Relaxed structures: amorphous SiO2/HfO2 with an oxide layer of 75% Mg and 25% Te

Each slab has the added oxide between SiO2 below and HfO2 above. Learned potentials melted, quenched and relaxed it. DFT then relaxed only its middle, for up to 12 steps.

A slab (Hf24Mg6O106Si24Te2), relaxed in r2SCAN:
162
Lattice="10.5 0 0 0 10.5 0 0 0 28" pbc="T T F"
O 6.786 10.088 5.155
O 4.285 0.281 5.349
O 1.712 0.873 5.284
O 9.535 0.22 5.361
O 4.627 8.132 5.415
O 7.779 2.079 5.715
O 3.583 2.873 5.707
O 4.343 5.45 5.662
O 2.183 6.984 5.73
Si 5.308 9.598 5.766
Si 8.001 0.454 5.893
Si 3.167 1.306 5.916
O 9.868 6.897 6.04
Si 0.483 0.132 6.095
Si 3.774 6.914 6.126
O 8.024 4.979 6.306
O 0.832 9.074 6.369
Si 4.42 4.039 6.49
Si 0.841 7.464 6.518
Si 7.532 3.424 6.638
O 5.934 3.531 6.697
Si 8.569 6.41 6.929
O 7.524 7.674 7.171
O 5.565 9.463 7.363
O 7.997 10.326 7.422
O 0.487 0.898 7.542
O 3.092 1.121 7.521
O 3.866 6.94 7.771
Si 7.041 9.083 7.925
O 8.294 2.97 7.99
O 3.903 4.361 8.004
O 1.005 6.893 8.042
O 9.058 6.115 8.439
Si 1.804 0.98 8.487
O 0.048 4.348 8.878
Si 3.947 5.738 8.877
Si 0.049 6.02 9.06
Si 9.154 3.56 9.222
O 1.766 2.209 9.523
O 6.78 8.653 9.456
O 2.252 10.206 9.5
O 5.262 6.281 9.707
O 2.695 5.646 9.893
O 9.744 2.322 10.13
O 8.052 4.23 10.206
Si 5.698 7.754 10.317
O 0.089 6.474 10.554
O 4.314 8.643 10.554
Si 0.796 2.452 10.798
Si 3.118 9.762 10.823
O 1.156 3.958 11.351
Si 2.383 5.043 11.357
O 3.867 0.513 11.603
Mg 9.184 1.136 11.808
Si 7.761 4.014 11.789
O 3.772 4.333 11.796
O 6.383 7.5 11.757
O 2.092 9.05 11.913
O 0.607 1.439 11.974
O 6.493 10.261 11.966
O 6.288 4.641 12.094
O 7.718 2.426 12.168
Te 5.623 1.315 12.31
Mg 10.484 5.749 12.285
O 8.721 5.01 12.591
O 1.965 5.999 12.566
O 9.182 9.881 12.645
Si 4.918 4.6 12.872
Mg 7.882 6.837 12.912
Mg 5.562 8.816 12.976
Si 2.139 9.123 13.526
O 4.665 6.033 13.745
O 9.698 7.097 13.729
O 4.848 3.335 13.87
O 3.726 9.178 13.916
O 1.126 10.28 14.12
O 5.816 0.856 14.273
Mg 2.682 6.015 14.377
O 6.624 7.78 14.411
Te 9.672 9.93 14.397
O 1.606 7.826 14.512
O 8.707 1.051 14.778
Si 5.793 6.48 14.919
Si 0.214 6.896 14.93
O 6.705 5.172 15.052
O 0.846 5.431 15.129
Mg 4.161 0.024 15.232
O 3.213 1.724 15.309
Si 4.087 3.084 15.307
O 3.259 4.474 15.451
Hf 7.071 1.158 16.021
O 5.395 2.945 16.359
O 5.209 6.92 16.373
O 10.34 7.424 16.417
O 5.628 10.059 16.522
O 0.462 2.947 16.724
O 8.011 2.916 16.774
O 2.974 10.003 16.821
O 8.092 10.033 16.803
O 0.41 10.171 16.805
O 2.549 6.678 16.866
Hf 1.702 4.649 16.963
Hf 6.981 4.646 16.992
O 7.843 6.562 16.998
Hf 6.842 8.388 17.107
Hf 1.712 1.327 17.15
Hf 1.576 8.47 17.244
O 2.867 3.039 17.378
O 5.419 4.842 18.234
O 0.116 5.043 18.169
Hf 9.528 2.991 18.274
Hf 4.099 6.589 18.267
Hf 9.437 6.668 18.315
O 5.533 1.303 18.435
Hf 4.494 2.967 18.447
Hf 4.407 10.125 18.356
Hf 9.51 10.184 18.366
O 5.459 8.302 18.517
O 0.295 1.355 18.643
O 8.191 4.733 18.74
O 0.207 8.337 18.69
O 2.978 1.143 18.823
O 8.316 1.335 18.814
O 2.887 5.018 18.803
O 2.941 8.339 18.801
O 8.149 8.41 18.755
O 9.356 3.085 20.449
O 9.354 6.583 20.45
O 4.105 3.089 20.453
O 4.105 6.587 20.452
O 4.105 10.086 20.452
O 9.354 10.083 20.45
O 1.576 3.085 20.648
O 6.827 3.084 20.647
O 1.577 6.586 20.647
O 6.826 6.584 20.645
O 1.577 10.086 20.648
O 6.826 10.085 20.645
Hf 2.689 1.336 20.936
Hf 7.939 1.334 20.932
Hf 2.69 4.838 20.936
Hf 7.94 4.834 20.932
Hf 2.691 8.336 20.935
Hf 7.939 8.335 20.933
Hf 0.102 3.084 22.036
Hf 5.354 3.084 22.037
Hf 0.102 6.584 22.035
Hf 5.353 6.584 22.036
Hf 0.103 10.083 22.037
Hf 5.353 10.084 22.037
O 4.056 1.338 22.41
O 9.305 1.337 22.407
O 4.056 4.841 22.412
O 9.306 4.836 22.408
O 4.056 8.337 22.411
O 9.305 8.335 22.408
O 1.248 1.334 22.46
O 6.498 1.334 22.459
O 1.246 4.835 22.458
O 6.498 4.833 22.458
O 1.248 8.335 22.46
O 6.499 8.334 22.456

A slab (Hf24Mg6O106Si24Te2), relaxed in r2SCAN:
162
Lattice="10.5 0 0 0 10.5 0 0 0 28" pbc="T T F"
O 10.209 9.089 5.029
O 7.659 10.104 5.02
O 9.969 1.146 5.117
O 5.818 1.536 5.134
O 5.078 9.391 5.094
O 4.571 6.675 5.21
O 2.568 8.235 5.23
O 1.618 2.688 5.38
Si 9.177 10.267 5.55
Si 6.171 0 5.595
O 4.926 4.071 5.581
O 2.42 5.132 5.621
Si 4.148 8.184 5.684
Si 1.2 8.951 5.744
O 7.561 3.459 5.769
O 1.77 10.483 5.755
Si 0.911 1.338 5.886
Si 6.017 2.934 5.973
Si 4.015 5.354 5.998
Si 1.333 4.062 6.214
O 10.188 4.301 6.221
Si 8.727 3.839 6.858
O 0.701 8.116 7.048
O 6.209 0.022 7.225
O 9.097 10.41 7.19
O 4.386 8.223 7.306
O 0.667 1.459 7.485
O 5.759 2.565 7.544
O 4.184 5.686 7.607
O 1.819 3.884 7.736
O 8.077 5.046 7.719
O 8.884 2.545 7.832
Si 9.695 1.157 8.076
Si 5.887 1.155 8.335
Si 4.749 7.035 8.367
O 6.361 6.863 8.577
Si 0.97 7.788 8.582
O 1.36 6.207 8.824
Si 7.318 5.648 8.999
O 4.504 0.798 9.081
Si 1.655 4.646 9.161
O 10.024 7.992 9.259
O 7.055 1.202 9.444
O 2.018 8.699 9.394
O 9.927 0.884 9.612
O 4.178 7.411 9.842
O 3.123 4.503 9.893
O 6.375 4.63 9.851
O 8.41 6.097 10.078
O 0.645 3.92 10.242
Si 9.307 7.346 10.539
Mg 0.671 1.864 10.595
Si 3.054 8.33 10.616
Si 4.2 0.732 10.66
O 3.163 2.008 10.918
Si 7.067 1.393 11.043
O 8.357 8.529 11.115
O 3.596 9.817 11.069
Si 3.376 3.63 11.206
Si 6.382 4.189 11.397
O 5.557 0.975 11.522
O 7.339 2.906 11.515
O 10.293 6.755 11.651
O 8.256 0.612 11.754
O 4.853 3.844 11.799
O 2.469 7.641 11.935
Mg 0.246 4.886 12.111
O 1.077 1.044 12.346
Si 8.489 9.624 12.266
O 2.336 4.035 12.397
O 6.89 5.205 12.532
Mg 0.783 7.845 12.976
O 9.863 9.445 13.126
O 7.271 9.424 13.341
Te 1.998 1.852 13.707
O 8.159 7.005 13.73
O 9.292 4.701 13.797
Si 7.854 5.414 13.823
O 1.07 5.9 13.8
Te 2.918 5.634 13.928
O 0.538 2.97 14.028
Si 7.555 8.302 14.44
O 1.042 8.427 14.894
Hf 10.214 10.017 15.098
O 1.455 0.737 15.166
O 6.98 5.135 15.177
O 3.364 6.993 15.291
O 6.23 7.995 15.296
Hf 0.207 4.373 15.381
O 2.51 4.442 15.351
Mg 5.32 6.346 15.351
O 8.567 8.722 15.64
O 8.821 0.837 15.77
O 9.17 3.859 16.586
Hf 1.938 8.005 16.647
O 0.647 6.113 16.798
O 1.062 3.11 16.966
O 0.536 9.752 17
O 6.009 10.08 16.983
Mg 2.023 0.919 17.217
Hf 7.529 0.988 17.213
O 6.546 2.853 17.187
O 5.896 6.273 17.172
Hf 7.061 8.196 17.231
Hf 7.499 4.76 17.357
O 3.121 9.469 17.426
Mg 2.191 4.813 17.457
O 8.4 6.713 17.636
O 2.96 6.762 17.962
O 3.777 1.414 18.071
O 8.238 9.567 18.148
O 3.837 4.344 18.279
O 8.956 1.45 18.524
Hf 10.213 3.04 18.478
Hf 4.704 10.097 18.491
Hf 5.068 2.836 18.623
Hf 10.129 6.271 18.607
Hf 4.651 6.182 18.701
Hf 10.072 10.076 18.697
O 8.882 4.58 18.912
O 5.747 8.183 18.937
O 0.918 1.159 19.035
O 0.483 8.125 19.025
O 6.136 1.078 19.139
O 0.945 4.708 19.114
O 6.201 4.652 19.124
O 4.916 2.901 20.744
O 10.165 2.899 20.74
O 4.919 6.399 20.743
O 10.17 6.402 20.743
O 4.919 9.902 20.745
O 10.168 9.903 20.743
O 2.194 2.901 20.942
O 7.444 2.9 20.94
O 2.197 6.399 20.941
O 7.447 6.4 20.938
O 2.197 9.901 20.941
O 7.445 9.9 20.947
Hf 1.083 1.149 21.226
Hf 6.333 1.15 21.23
Hf 6.333 4.65 21.227
Hf 1.083 4.65 21.227
Hf 1.085 8.15 21.227
Hf 6.334 8.15 21.229
Hf 3.668 2.9 22.331
Hf 8.92 2.899 22.328
Hf 3.671 6.398 22.33
Hf 8.919 6.399 22.328
Hf 3.671 9.9 22.33
Hf 8.923 9.899 22.331
O 4.967 1.152 22.702
O 10.218 1.151 22.7
O 4.966 4.649 22.7
O 10.216 4.649 22.698
O 4.967 8.148 22.701
O 10.218 8.151 22.699
O 2.525 1.15 22.753
O 7.777 1.152 22.755
O 7.775 4.65 22.751
O 2.524 4.651 22.756
O 7.776 8.147 22.755
O 2.527 8.151 22.752

A slab (Hf24Mg6O106Si24Te2), relaxed in r2SCAN:
162
Lattice="10.5 0 0 0 10.5 0 0 0 29" pbc="T T F"
O 7.376 3.233 5.277
O 6.539 0.26 5.685
Si 7.037 1.801 6.062
O 9.09 5.178 6.177
O 6.461 5.6 6.231
Si 7.638 4.477 6.318
O 8.537 1.467 6.59
O 10.352 9.984 6.647
O 4.227 7.091 6.691
O 6.605 8.215 6.75
O 5.668 2.308 6.802
O 0.634 2.072 6.87
O 10.481 7.232 6.905
Si 6.073 9.755 6.902
O 4.453 9.65 7.039
Si 5.798 6.813 7.06
Si 9.944 0.983 7.177
O 2.06 8.692 7.172
O 3.15 3.108 7.267
O 0.946 4.693 7.279
Si 10.15 5.696 7.303
Si 0.469 8.68 7.422
Si 3.575 8.362 7.509
Si 1.544 3.213 7.608
O 7.687 3.846 7.816
Si 4.573 2.698 7.928
O 6.627 10.364 8.318
O 5.784 6.479 8.667
O 9.738 0.863 8.777
O 5.279 3.87 8.842
O 9.519 5.755 8.796
O 4.537 1.378 8.884
O 0.088 8.867 9.004
O 3.736 7.984 9.098
O 1.504 2.949 9.196
Si 6.876 3.673 9.2
Si 5.978 0.838 9.449
O 6.963 2.112 9.735
Si 10.375 10.264 9.818
Si 4.995 7.216 9.895
O 1.323 0.453 10.2
O 7.688 4.623 10.292
Si 9.102 5.451 10.291
Si 1.492 2.055 10.51
O 5.461 0.098 10.846
O 6.113 7.928 10.775
O 4.08 6.223 10.864
O 9.387 9.9 11.042
O 10.379 4.872 11.15
O 9.241 6.892 11.168
O 2.784 2.58 11.339
O 0.204 2.369 11.45
O 3.632 8.575 11.846
O 1.617 6.794 11.936
Mg 7.697 8.07 11.854
Si 0.1 6.233 12.04
Si 3.248 7.015 12.002
Si 4.471 9.965 12.044
O 3.218 0.411 12.487
Te 8.429 0.554 12.501
Si 3.12 1.998 12.825
Si 0.167 2.31 13.066
O 10.107 0.791 13.361
O 7.529 6.899 13.417
O 8.139 9.436 13.357
O 5.404 9.911 13.37
O 3.862 6.483 13.453
O 4.417 2.481 13.567
O 10.114 6.226 13.557
O 1.694 2.308 13.699
O 9.684 3.407 13.674
O 7.655 1.598 14.06
Mg 5.759 1.306 14.332
Mg 6.023 6.128 14.361
Si 8.742 6.441 14.405
O 1.943 4.981 14.733
Si 3.18 5.903 14.87
O 7.974 5.109 15.017
Hf 8.317 3.122 15.226
O 4.614 5.043 15.351
Mg 7.765 9.094 15.4
Te 4.699 9.192 15.468
Mg 1.327 3.38 15.554
O 9.121 7.513 15.569
O 5.99 7.745 15.592
O 6.08 2.783 15.727
O 3.024 7.213 15.798
O 6.114 10.383 15.761
O 9.972 2.458 15.985
O 3.275 2.892 16.175
Si 4.734 3.593 16.16
O 7.89 8.77 17.435
O 4.513 8.869 17.405
O 0.954 8.693 17.473
O 8.164 0.901 17.616
O 8.005 3.439 17.646
O 1.079 3.457 17.608
O 0.938 6.187 17.643
Mg 6.379 1.918 17.722
O 7.973 6.256 17.71
Hf 9.732 7.503 17.701
O 1.068 0.934 17.766
O 4.437 1.057 17.763
O 5.089 3.742 17.785
O 4.483 6.407 17.845
Hf 2.6 7.451 17.812
Hf 6.287 7.437 17.923
Hf 9.77 2.171 18.001
Hf 2.71 2.12 18.063
Hf 1.009 4.791 19.137
Hf 8.177 4.859 19.125
Hf 0.979 9.959 19.14
Hf 7.988 10.067 19.103
Hf 4.391 4.988 19.221
Hf 4.522 10.128 19.158
O 9.692 8.832 19.252
O 2.783 8.884 19.266
O 2.841 3.644 19.378
O 6.211 8.785 19.371
O 9.82 3.62 19.457
O 9.758 6.146 19.545
O 6.299 0.887 19.601
O 6.299 5.854 19.596
O 2.68 6.164 19.593
O 2.764 0.849 19.702
O 9.767 0.83 19.65
O 1.018 4.94 21.298
O 4.512 4.941 21.297
O 8.015 4.945 21.292
O 1.013 10.191 21.295
O 4.521 10.192 21.293
O 8.012 10.193 21.295
O 1.014 2.216 21.495
O 4.518 2.216 21.488
O 8.016 2.221 21.479
O 1.018 7.466 21.49
O 4.516 7.468 21.486
O 8.015 7.468 21.488
Hf 2.765 1.103 21.778
Hf 6.268 1.101 21.777
Hf 9.763 1.103 21.779
Hf 2.766 6.351 21.782
Hf 6.264 6.353 21.778
Hf 9.765 6.354 21.778
Hf 1.015 3.689 22.882
Hf 4.517 3.685 22.88
Hf 8.015 3.687 22.874
Hf 1.016 8.937 22.878
Hf 4.517 8.937 22.878
Hf 8.014 8.938 22.879
O 6.264 4.978 23.248
O 9.764 4.981 23.249
O 2.766 10.23 23.247
O 2.767 2.538 23.305
O 6.27 2.536 23.302
O 9.761 2.539 23.305
O 2.765 4.979 23.256
O 2.767 7.789 23.306
O 6.264 7.787 23.305
O 9.765 7.789 23.304
O 6.265 10.229 23.253
O 9.76 10.23 23.25

A slab (Hf24Mg6O106Si24Te2), relaxed in r2SCAN:
162
Lattice="10.5 0 0 0 10.5 0 0 0 29" pbc="T T F"
O 6.931 1.698 5.377
O 6.355 4.455 5.607
O 7.755 9.486 5.601
O 8.863 3.273 5.726
O 6.727 7.056 5.877
Si 7.271 3.165 6.021
O 9.401 7.14 5.964
Si 6.895 0.259 6.179
O 0.881 2.665 6.214
O 5.298 10.439 6.181
O 4.234 6.1 6.291
Si 8.002 7.991 6.263
Si 5.842 5.8 6.422
O 1.516 6.285 6.43
O 3.029 1.208 6.799
O 3.01 3.944 6.822
Si 10.006 3.238 6.864
Si 2.876 5.554 7.015
Si 10.464 6.344 6.97
Si 2.219 2.569 7.133
O 10.113 4.796 7.309
Si 4.367 0.51 7.385
O 7.133 3.147 7.634
O 7.339 0.576 7.738
O 8.03 8.326 7.848
O 6.109 5.636 8.009
O 9.803 2.257 8.182
O 5.075 1.674 8.287
O 4.183 9.731 8.347
O 10.271 7.116 8.394
Si 6.678 1.872 8.505
O 2.779 5.827 8.615
O 1.797 2.549 8.713
Si 8.895 7.682 9.053
O 5.902 7.972 9.136
Si 6.421 6.469 9.374
Si 0.33 2.259 9.47
Si 4.665 8.865 9.621
O 8.018 6.525 9.72
O 9.153 9.029 9.873
O 7.162 2.045 10.036
Si 2.808 6.408 10.094
O 3.558 7.83 10.146
O 0.105 0.804 10.294
O 0.059 3.544 10.456
O 1.323 6.827 10.493
O 5.777 5.903 10.709
O 5.084 9.759 10.901
Si 9.827 9.983 10.953
O 3.363 5.262 11.102
Si 7.046 3.034 11.322
O 8.172 4.207 11.332
O 5.512 3.51 11.401
Si 9.781 4.348 11.676
Si 4.863 5.003 11.711
O 0.158 8.839 11.807
O 8.633 0.011 11.919
Si 0.671 7.264 11.877
O 10.126 5.963 12.002
Si 4.991 9.405 12.501
O 7.417 2.196 12.702
O 3.411 9.683 12.918
Si 7.602 0.57 13.026
O 10.098 3.55 13.036
O 5.393 7.956 13.005
O 1.798 7.398 13.053
O 6.118 10.466 13.119
O 4.929 5.227 13.269
Te 7.502 6.91 13.755
Si 2.43 8.719 13.857
O 2.571 3.155 14.038
Mg 8.851 2.704 14.3
O 8.443 8.473 14.267
O 8.427 0.751 14.425
Te 4.156 2.319 14.37
Mg 0.933 4.001 14.405
Mg 4.456 6.786 14.446
O 1.166 9.591 14.42
O 8.75 5.663 14.561
O 3.277 8.26 15.115
O 6.36 6.676 15.218
Hf 9.807 9.809 15.177
O 3.534 1.151 15.737
O 10.092 3.233 15.731
O 4.91 3.226 15.836
O 0.916 5.469 15.768
O 3.689 5.64 15.954
O 0.254 0.765 16.179
Mg 2.101 10.375 16.189
Mg 5.635 5.052 16.322
Hf 9.314 5.048 16.359
O 7.531 4.043 16.621
Si 2.288 5.347 16.683
O 9.825 8.78 16.786
O 2.268 3.774 17.274
Hf 0.319 2.329 17.535
Hf 3.885 2.358 17.638
O 9.008 6.576 17.709
O 2.123 1.252 17.809
O 5.708 1.304 17.77
O 2.093 6.548 17.794
O 5.635 6.472 17.78
O 5.471 9.022 17.835
O 2.169 9.084 17.782
O 8.878 1.599 17.876
Mg 7.15 7.841 18.076
Hf 7.151 2.715 18.171
O 9.98 4.149 18.222
Hf 0.454 7.862 18.163
Hf 3.899 7.854 18.23
O 5.143 3.811 18.355
O 7.587 9.485 19.134
Hf 5.644 10.437 19.304
Hf 2.119 0.037 19.428
Hf 9.067 0.252 19.439
O 0.225 9.476 19.374
O 7.441 4.174 19.507
Hf 5.695 5.424 19.462
Hf 9.068 5.479 19.469
O 3.854 1.449 19.656
O 0.366 1.523 19.699
O 3.822 9.374 19.668
O 4.084 6.688 19.837
O 7.353 6.703 19.837
O 0.109 6.778 19.829
O 7.284 1.438 19.888
O 2.098 0.3 21.513
O 5.601 0.301 21.513
O 9.096 0.295 21.51
O 2.092 5.549 21.511
O 9.101 5.544 21.509
O 5.599 5.552 21.508
O 2.099 2.826 21.702
O 5.598 2.827 21.699
O 9.098 2.821 21.705
O 2.098 8.076 21.703
O 5.598 8.078 21.7
O 9.1 8.072 21.702
Hf 0.348 1.707 21.994
Hf 3.848 1.71 21.994
Hf 7.347 1.708 21.995
Hf 0.348 6.955 21.995
Hf 3.847 6.961 21.992
Hf 7.347 6.959 21.99
Hf 2.098 4.293 23.093
Hf 5.598 4.294 23.09
Hf 9.098 4.292 23.093
Hf 2.099 9.543 23.095
Hf 5.599 9.544 23.093
Hf 9.098 9.541 23.093
O 0.346 0.333 23.465
O 3.848 0.335 23.465
O 7.349 0.334 23.469
O 0.349 3.142 23.52
O 3.849 3.144 23.519
O 7.345 3.145 23.52
O 0.345 5.583 23.47
O 3.846 5.585 23.461
O 7.347 5.586 23.461
O 0.349 8.392 23.521
O 3.849 8.393 23.521
O 7.347 8.393 23.517

A slab (Hf24Mg6O106Si24Te2), relaxed in r2SCAN:
162
Lattice="10.5 0 0 0 10.5 0 0 0 29" pbc="T T F"
O 0.493 5.216 5.332
O 2.573 7.153 5.519
O 10.473 7.84 5.774
O 10.097 2.412 5.935
Si 1.056 6.641 5.957
O 5.292 7.533 6.039
O 3.752 9.564 6.072
O 7.954 8.522 6.185
Si 0.107 3.94 6.324
O 7.368 5.939 6.399
Si 3.743 7.962 6.372
O 5.491 1.182 6.538
Si 6.806 7.455 6.655
Si 9.496 8.738 6.727
O 10.063 10.273 6.662
O 2.925 1.389 6.81
Si 4.159 0.345 6.964
Si 9.605 1.288 7.043
O 1.523 3.655 7.028
O 8.011 1.134 7.072
O 6.892 3.44 7.192
O 9.396 4.462 7.261
Si 7.82 4.749 7.425
Si 6.64 1.864 7.469
O 1.114 6.364 7.549
Si 2.595 2.684 7.701
O 3.295 7.754 7.936
O 3.906 3.559 8.02
O 6.683 7.696 8.267
O 9.544 8.254 8.288
O 10.08 1.79 8.537
O 5.128 5.672 8.488
O 4.412 10.347 8.5
Si 2.109 6.927 8.681
O 7.615 5.301 8.943
O 6.284 1.548 9.034
O 2.072 2.208 9.137
Si 4.027 4.717 9.141
Si 6.416 6.373 9.151
O 2.711 5.616 9.39
Si 5.556 0.208 9.632
Si 0.7 1.362 9.638
Si 10.396 8.748 9.598
O 0.617 10.213 9.557
O 1.184 7.75 9.738
O 6.73 9.635 10.034
O 4.471 4.312 10.599
O 6.855 7.004 10.62
O 9.173 8.579 10.682
Si 7.535 8.531 10.91
O 4.724 0.473 10.958
O 0.304 1.699 11.148
Mg 8.29 5.196 11.752
O 9.651 3.924 11.973
Si 4.998 4.049 12.09
O 6.512 4.539 12.154
Si 5.078 1.087 12.416
O 4.472 2.581 12.414
Si 10.262 2.554 12.444
O 6.694 1.353 12.523
O 7.379 8.697 12.496
O 9.157 1.711 13.363
O 1.122 2.677 13.376
O 4.355 4.877 13.388
O 8.562 6.346 13.363
O 4.455 0.177 13.542
O 1.443 7.792 13.646
Si 7.575 1.806 13.82
Si 7.665 7.675 13.761
Mg 6.54 5.131 14.125
O 6.223 7.068 14.19
O 7.253 3.289 14.416
Te 2.027 9.296 14.534
Mg 10.292 7.25 14.683
Si 1.778 3.008 14.799
Si 3.688 4.442 14.82
O 8.646 8.425 14.826
O 2.061 4.678 14.895
O 7.16 0.764 15.005
O 3.441 2.803 14.985
Mg 5.271 10.282 15.16
O 3.627 8.794 15.398
Mg 4.965 7.371 15.611
Te 8.974 4.291 15.787
O 4.683 5.256 15.842
O 0.903 2.254 15.911
O 0.769 8.81 15.913
O 10.299 5.657 15.954
Mg 8.118 9.907 15.987
O 7.481 5.392 16.168
O 6.253 8.903 16.156
O 9.837 0.089 17.636
O 9.651 3.754 17.612
O 1.9 0.165 17.725
O 4.659 0.223 17.75
Hf 5.823 5.091 17.721
O 2.028 7.09 17.686
O 7.209 0.248 17.797
O 7.087 3.422 17.77
O 4.593 3.455 17.834
O 5.014 7.135 17.756
Hf 0.782 1.853 17.896
O 1.731 3.746 17.883
O 9.938 7.26 17.892
Hf 0.758 5.533 18.017
Hf 0.783 8.901 17.971
Hf 5.889 9.065 18.062
Hf 5.954 1.843 18.281
O 7.44 5.549 19.054
Hf 3.412 7.118 19.236
O 7.502 8.712 19.198
Hf 3.254 0.147 19.289
Hf 8.656 0.161 19.27
Hf 8.479 3.639 19.298
Hf 3.212 3.686 19.321
Hf 8.68 7.11 19.368
O 2.168 1.892 19.486
O 2.225 8.855 19.458
O 9.935 1.944 19.591
O 4.739 5.333 19.623
O 2.194 5.489 19.592
O 7.411 1.883 19.712
O 9.968 5.335 19.719
O 4.678 1.838 19.826
O 4.692 8.915 19.752
O 9.996 9.003 19.77
O 3.573 0.149 21.414
O 8.823 0.146 21.41
O 8.825 3.647 21.406
O 3.573 3.653 21.416
O 3.572 7.149 21.417
O 8.822 7.146 21.407
O 0.853 0.145 21.614
O 6.102 0.145 21.6
O 0.854 3.644 21.61
O 6.103 3.645 21.601
O 0.853 7.147 21.612
O 6.099 7.143 21.608
Hf 4.988 1.895 21.892
Hf 10.24 1.895 21.895
Hf 4.986 5.393 21.899
Hf 10.241 5.395 21.892
Hf 4.988 8.895 21.894
Hf 10.239 8.895 21.895
Hf 2.327 0.145 23.002
Hf 7.574 0.143 22.992
Hf 2.325 3.645 23.003
Hf 7.576 3.643 22.991
Hf 2.325 7.145 23.004
Hf 7.577 7.142 22.993
O 1.18 1.895 23.427
O 3.623 1.899 23.368
O 6.429 1.893 23.415
O 8.871 1.898 23.366
O 1.18 5.396 23.423
O 3.622 5.396 23.378
O 6.43 5.391 23.421
O 8.872 5.393 23.363
O 1.181 8.896 23.426
O 3.624 8.898 23.372
O 6.431 8.896 23.416
O 8.872 8.892 23.366

A slab (Hf24Mg6O106Si24Te2), relaxed in r2SCAN:
162
Lattice="10.5 0 0 0 10.5 0 0 0 29" pbc="T T F"
O 1.396 0.926 5.471
O 4.021 1.155 5.513
O 2.792 8.955 5.518
O 6.609 2.054 5.666
O 0.823 3.657 5.776
Si 2.76 0.124 5.931
O 9.337 1.757 5.918
O 4.731 3.863 6.041
O 4.261 6.503 5.968
Si 0.438 2.083 6.161
Si 5.057 2.26 6.199
Si 2.963 7.455 6.348
O 1.676 6.366 6.365
O 9.622 5.495 6.577
Si 7.914 2.068 6.671
Si 0.707 5.04 6.715
Si 5.08 5.308 6.766
O 6.716 5.609 6.779
Si 8.201 5.135 7.348
O 8.079 3.522 7.375
O 2.84 0.066 7.55
O 0.707 1.94 7.743
O 5.08 1.998 7.812
O 3.342 8.028 7.826
O 7.493 1.018 7.862
O 5.368 9.921 8.125
O 1.086 4.467 8.227
O 4.499 5.243 8.295
Si 3.788 9.513 8.319
Si 6.01 0.874 8.541
O 8.447 5.785 8.805
Si 0.792 3.009 8.946
Si 3.926 5.654 9.745
O 2.376 6.178 9.838
O 2.092 2.741 9.857
O 10.004 3.071 9.886
O 3.713 9.303 9.982
O 6.049 1.074 10.104
Si 8.672 6.31 10.316
O 4.789 6.855 10.375
O 8.607 7.981 10.422
O 10.254 5.979 10.583
O 4.075 4.297 10.656
Si 1.283 6.015 11.045
Si 4.675 8.36 10.96
O 6.203 8.843 10.978
Si 2.748 3.468 11.155
O 7.959 2.538 11.263
O 7.598 5.689 11.333
Si 6.989 1.228 11.405
Si 9.618 2.649 11.406
Si 7.732 8.859 11.483
O 7.999 10.461 11.549
O 1.743 4.621 11.758
O 10.394 1.372 11.95
Te 1.114 9.249 11.9
O 1.38 7.359 12.011
O 3.013 2.221 12.14
Mg 6.504 3.76 12.53
O 9.772 3.867 12.482
O 4.192 8.409 12.497
O 6.022 1.747 12.562
O 8.017 8.239 12.961
Mg 7.317 6.434 13.098
O 10.477 9.418 13.353
O 4.7 3.781 13.466
Te 4.103 2.02 13.735
Mg 10.031 0.903 13.809
Si 9.055 3.904 13.94
O 7.686 4.729 13.876
O 3.389 6.447 14.021
Si 4.418 7.686 14.003
O 8.555 2.34 14.118
O 5.861 6.915 14.225
O 8.34 0.055 14.788
Hf 9.014 8.558 14.826
O 2.792 2.917 14.938
O 10.014 6.862 14.962
O 10.105 4.297 15.084
O 4.3 8.799 15.154
O 6.035 1.446 15.34
Si 7.659 1.45 15.263
Hf 3.59 4.885 15.312
O 0.708 0.909 15.359
O 5.511 4.484 15.761
Si 0.159 5.662 15.847
O 1.753 5.782 15.935
O 1.56 8.958 15.856
O 7.671 7.802 15.999
Hf 6.241 6.283 16.349
Si 0.652 10.154 16.409
Mg 5.065 10.132 16.456
O 8.002 2.332 16.585
O 4.274 6.451 16.654
O 9.693 9.377 16.678
Hf 2.088 2.178 16.886
Mg 6.002 2.967 16.862
Hf 2.754 7.794 16.936
O 3.728 0.978 17.022
O 3.296 3.922 17.236
O 10.062 5.508 17.36
O 0.413 3.024 17.522
O 7.328 4.86 17.529
O 6.841 10.224 17.586
O 1.079 0.433 17.743
Hf 9.091 3.488 17.924
O 3.81 9.112 17.873
Hf 8.136 8.719 18.012
O 6.51 7.332 18.18
O 1.458 7.375 18.375
O 5.686 2.323 18.677
O 2.699 2.159 19.039
Hf 3.5 0.237 19.096
O 8.801 1.98 19.15
Hf 3.566 3.92 19.18
Hf 0.224 6.17 19.223
O 8.909 7.213 19.176
Hf 6.982 0.936 19.256
Hf 7.201 5.846 19.313
Mg 10.485 0.646 19.413
O 8.701 9.929 19.575
O 8.945 4.7 19.686
O 1.843 4.825 19.719
O 5.378 4.842 19.724
O 5.358 10.255 19.833
O 1.847 10.028 19.876
O 0.107 0.789 21.396
O 3.617 0.789 21.398
O 7.107 0.789 21.399
O 0.112 6.04 21.396
O 3.615 6.038 21.397
O 7.109 6.039 21.397
O 0.112 3.509 21.585
O 3.614 3.508 21.587
O 7.116 3.509 21.589
O 0.108 8.76 21.599
O 3.611 8.759 21.596
O 7.106 8.758 21.598
Hf 1.863 4.623 21.874
Hf 5.364 4.626 21.874
Hf 8.863 4.623 21.875
Hf 1.859 9.871 21.88
Hf 5.359 9.876 21.885
Hf 8.856 9.872 21.882
Hf 0.11 2.036 22.979
Hf 3.612 2.037 22.981
Hf 7.112 2.038 22.983
Hf 0.108 7.283 22.985
Hf 3.61 7.284 22.985
Hf 7.106 7.283 22.986
O 1.86 0.737 23.352
O 5.36 0.741 23.362
O 8.857 0.738 23.355
O 1.86 3.179 23.399
O 5.362 3.183 23.4
O 8.864 3.181 23.405
O 1.859 5.984 23.352
O 5.361 5.986 23.356
O 8.86 5.986 23.354
O 1.859 8.427 23.408
O 5.357 8.43 23.414
O 8.855 8.427 23.41
